Relaxed structures: Pnma SrNbO3(010) on Fm-3m Th(100)

2 cells of SrNbO3(010) on 5 of Th(100), with [101] along [01-3]; the film is strained by −1.1% and −1.2% in the plane and +0.9% along its normal. The learned potential PET-MAD placed the film on the substrate, for up to three pairs of terminations. DFT then relaxed up to 6 Å on each side of the interface, with the rest of the substrate held and the rest of the film rigid, and the same atoms of each slab alone.

The interface (12 Nb, 36 O, 12 Sr and 25 Th atoms), relaxed in r2SCAN+rVV10:
85
Lattice="3.551 7.102 0 -7.102 3.551 0 0 0 35.84" pbc="T T F"
Th 0.003 0.007 6.903
Th -3.548 3.558 6.903
Th 0.003 3.558 6.903
Th -3.548 7.109 6.903
Th 0.003 7.109 6.903
Th -1.775 1.78 9.22
Th -5.326 5.331 9.22
Th -1.775 5.331 9.22
Th 1.776 5.331 9.22
Th -1.775 8.882 9.22
Th 0 0 11.571
Th -3.551 3.551 11.571
Th 0 3.551 11.571
Th -3.551 7.102 11.571
Th 0 7.102 11.571
Th -1.781 8.873 13.988
Th -1.755 1.848 14.139
Th -1.674 5.26 14.132
Th 1.772 5.264 14.093
Th -5.403 5.351 14.116
Th -3.246 6.933 16.521
Th -3.866 3.683 16.575
Th 0.1 7.385 16.599
Th -3.695 10.333 16.627
Th 0.111 3.523 17.225
O -0.896 1.431 18.941
Nb -2.569 2.427 19.008
Nb -6.035 4.423 19.039
Nb -1.072 6.083 19.007
O -2.952 6.731 19.011
O -1.384 4.106 19.071
O -0.197 7.912 19.147
Nb -4.494 8.072 19.065
O -3.325 9.672 19.091
O -4.175 3.707 19.153
O 0.904 5.458 19.152
O -5.686 6.372 19.254
Sr -1.738 8.854 21.049
Sr -3.597 5.326 21.131
Sr 1.792 7.068 21.053
O -2.532 2.562 21.151
Sr -0.038 3.543 21.184
O -6.281 4.31 21.168
O -1.099 6.11 21.159
O -4.247 7.956 21.175
O 0.989 5.456 23.006
Nb -2.664 2.571 23.13
O -4.321 3.674 23.055
Nb -6.198 4.353 23.136
Nb -0.891 6.14 23.128
O -5.516 6.239 23.066
Nb -4.427 7.918 23.139
O -0.211 8.012 23.06
O -0.981 1.488 23.284
O -1.565 4.252 23.285
O -2.766 6.818 23.337
O -3.335 9.589 23.305
Sr 0.021 3.381 25.135
Sr -3.515 5.167 25.134
Sr 1.812 6.942 25.134
Sr -1.754 8.707 25.135
O -2.839 2.563 25.184
O -6.042 4.434 25.185
O -0.716 6.209 25.185
O -4.614 7.89 25.184
O -1.023 1.428 27.046
O -2.799 6.755 27.046
O -1.492 4.227 27.06
O -3.267 9.553 27.06
Nb -2.668 2.597 27.22
Nb -6.207 4.375 27.222
Nb -0.881 6.15 27.222
Nb -4.443 7.923 27.22
O -5.603 6.284 27.341
O -0.276 8.059 27.341
O -4.294 3.762 27.351
O 1.032 5.537 27.351
Sr -0.102 3.574 29.125
Sr -3.525 5.404 29.125
Sr 1.802 7.18 29.125
Sr -1.878 8.901 29.125
O -2.415 2.58 29.23
O -6.413 4.229 29.229
O -1.086 6.005 29.229
O -4.191 7.907 29.23

The strained slab of Pnma SrNbO3(010) alone (12 Nb, 36 O and 12 Sr atoms), relaxed in r2SCAN+rVV10:
60
Lattice="3.551 7.102 0 -7.102 3.551 0 0 0 24" pbc="T T F"
O -0.729 1.557 6.905
O -1.601 4.225 6.911
O -2.504 6.884 6.905
O -3.376 9.552 6.911
Nb -2.486 2.462 7.028
O -4.269 3.354 7.034
Nb -6.065 4.229 7.028
O 1.058 5.13 7.034
O -5.174 6.012 7.028
Nb -0.738 6.005 7.028
Nb -4.261 7.788 7.028
O 0.152 7.787 7.028
Sr 0.166 3.364 8.863
Sr -3.399 5.134 8.861
Sr 1.928 6.91 8.861
Sr -1.609 8.69 8.864
O -2.39 2.47 8.953
O -6.149 4.187 8.954
O -0.823 5.963 8.954
O -4.165 7.797 8.953
O -4.13 3.604 10.863
O 1.197 5.38 10.863
O -5.433 6.128 10.874
O -0.106 7.904 10.874
Nb -2.499 2.435 10.968
Nb -6.037 4.213 10.968
Nb -0.71 5.989 10.968
Nb -4.274 7.762 10.968
O -0.851 1.285 11.075
O -1.337 4.081 11.066
O -2.627 6.611 11.075
O -3.112 9.407 11.066
O -2.674 2.418 13.019
Sr 0.186 3.235 12.97
O -5.877 4.288 13.02
Sr -3.349 5.021 12.969
O -0.551 6.063 13.02
Sr 1.977 6.796 12.969
O -4.449 7.744 13.019
Sr -1.589 8.562 12.97
O -0.858 1.282 14.88
O -1.326 4.081 14.895
O -2.633 6.609 14.88
O -3.102 9.408 14.895
Nb -2.502 2.451 15.055
Nb -6.042 4.229 15.056
Nb -0.715 6.004 15.056
Nb -4.278 7.777 15.055
O -4.129 3.616 15.186
O 1.197 5.392 15.186
O -5.438 6.138 15.176
O -0.111 7.913 15.176
Sr 0.063 3.428 16.96
Sr -3.36 5.259 16.96
Sr 1.967 7.034 16.96
Sr -1.713 8.755 16.96
O -2.25 2.435 17.065
O -6.248 4.084 17.064
O -0.921 5.859 17.064
O -4.025 7.761 17.065

The interface (12 Nb, 36 O, 12 Sr and 25 Th atoms), relaxed in r2SCAN+rVV10:
85
Lattice="3.551 7.102 0 -7.102 3.551 0 0 0 35.84" pbc="T T F"
Th 0.003 0.007 6.633
Th -3.548 3.558 6.633
Th 0.003 3.558 6.633
Th -3.548 7.109 6.633
Th 0.003 7.109 6.633
Th -1.775 1.78 8.95
Th -5.326 5.331 8.95
Th -1.775 5.331 8.95
Th 1.776 5.331 8.95
Th -1.775 8.882 8.95
Th 0 0 11.301
Th -3.551 3.551 11.301
Th 0 3.551 11.301
Th -3.551 7.102 11.301
Th 0 7.102 11.301
Th -1.708 1.902 13.793
Th -1.838 5.207 13.786
Th 1.9 5.266 13.792
Th -1.895 8.95 13.786
Th -5.325 5.337 13.989
Th -0.001 7.095 15.757
Th -0.54 0.625 16.74
Th -4.164 3.007 16.732
Th 0.619 4.09 16.742
Th -3.008 6.499 16.735
O -0.878 0.81 19.07
O -4.266 2.799 19.069
O 0.946 4.354 19.07
O -2.868 6.252 19.068
Sr 0.052 7.132 19.299
Sr -1.771 3.545 19.392
Sr -5.308 5.33 19.448
Sr -3.598 8.864 19.393
O -0.884 5.354 21.011
O -1.767 8.011 21.024
O -0.012 2.66 21.125
O -6.192 3.548 21.106
Nb -0.871 0.873 21.161
O -2.649 1.764 21.195
Nb -4.418 2.667 21.155
Nb 0.87 4.437 21.16
Nb -2.65 6.239 21.153
O 1.784 6.202 21.184
O -3.521 4.449 21.264
O -4.447 7.105 21.283
O -0.79 0.916 23.162
O -4.535 2.629 23.158
Sr -1.77 3.524 23.206
O 0.753 4.456 23.16
Sr -5.307 5.304 23.201
O -2.515 6.283 23.155
Sr 0.028 7.087 23.201
Sr -3.541 8.852 23.206
O -2.794 1.531 25.09
O -3.276 4.327 25.107
O 2.051 6.102 25.107
O -4.57 6.857 25.09
Nb -0.877 0.913 25.197
Nb -4.443 2.685 25.197
Nb 0.884 4.46 25.197
Nb -2.652 6.239 25.197
O -0.278 2.828 25.285
O -6.07 3.858 25.299
O -0.744 5.633 25.299
O -2.053 8.154 25.285
O -0.98 0.885 27.22
O -4.344 2.707 27.22
O 0.983 4.482 27.22
O -2.755 6.211 27.22
Sr -1.784 3.613 27.331
Sr -5.345 5.387 27.335
Sr -0.019 7.162 27.335
Sr -3.56 8.939 27.331
O -6.225 3.591 29.147
O -0.899 5.367 29.147
Nb -0.908 0.936 29.174
Nb -4.436 2.717 29.174
O -0.002 2.706 29.157
O -3.571 4.49 29.243
Nb 0.89 4.493 29.174
Nb -2.683 6.263 29.174
O 1.756 6.266 29.243
O -1.777 8.032 29.157
O -2.665 1.833 29.25
O -4.441 7.16 29.25

The strained slab of Pnma SrNbO3(010) alone (12 Nb, 36 O and 12 Sr atoms), relaxed in r2SCAN+rVV10:
60
Lattice="3.551 7.102 0 -7.102 3.551 0 0 0 24" pbc="T T F"
O -1.07 0.879 6.973
O -4.25 2.756 6.972
O 1.077 4.532 6.972
O -2.846 6.207 6.972
Sr -1.787 3.432 7.074
Sr -5.221 5.256 7.074
Sr 0.105 7.03 7.075
Sr -3.562 8.759 7.074
O 0.266 2.533 8.845
O -6.317 3.299 8.831
O -0.99 5.074 8.83
O -1.51 7.86 8.846
Nb -0.862 0.872 8.943
Nb -4.419 2.646 8.943
Nb 0.907 4.421 8.943
Nb -2.637 6.198 8.943
O -2.525 2.007 9.091
O -3.769 4.551 9.077
O 1.557 6.327 9.078
O -4.3 7.333 9.092
O -0.729 0.939 10.96
O -4.57 2.64 10.96
Sr -1.761 3.557 11.036
O 0.756 4.415 10.96
Sr -5.309 5.334 11.033
O -2.504 6.265 10.96
Sr 0.017 7.109 11.033
Sr -3.537 8.883 11.036
O -2.79 1.544 12.909
O -3.271 4.34 12.927
O 2.055 6.115 12.927
O -4.565 6.87 12.909
Nb -0.872 0.926 13.017
Nb -4.438 2.698 13.017
Nb 0.888 4.473 13.017
Nb -2.648 6.252 13.017
O -0.273 2.841 13.105
O -6.066 3.871 13.118
O -0.739 5.646 13.118
O -2.049 8.167 13.105
O -0.975 0.898 15.039
O -4.339 2.72 15.039
O 0.987 4.495 15.039
O -2.751 6.224 15.039
Sr -1.779 3.626 15.151
Sr -5.34 5.4 15.154
Sr -0.014 7.175 15.154
Sr -3.555 8.952 15.151
Nb -0.903 0.949 16.993
Nb -4.431 2.73 16.994
O 0.003 2.719 16.976
O -6.221 3.604 16.966
Nb 0.895 4.506 16.994
O -0.894 5.38 16.966
Nb -2.679 6.276 16.993
O -1.773 8.045 16.976
O -2.661 1.847 17.07
O -3.566 4.503 17.062
O 1.76 6.279 17.062
O -4.436 7.173 17.07
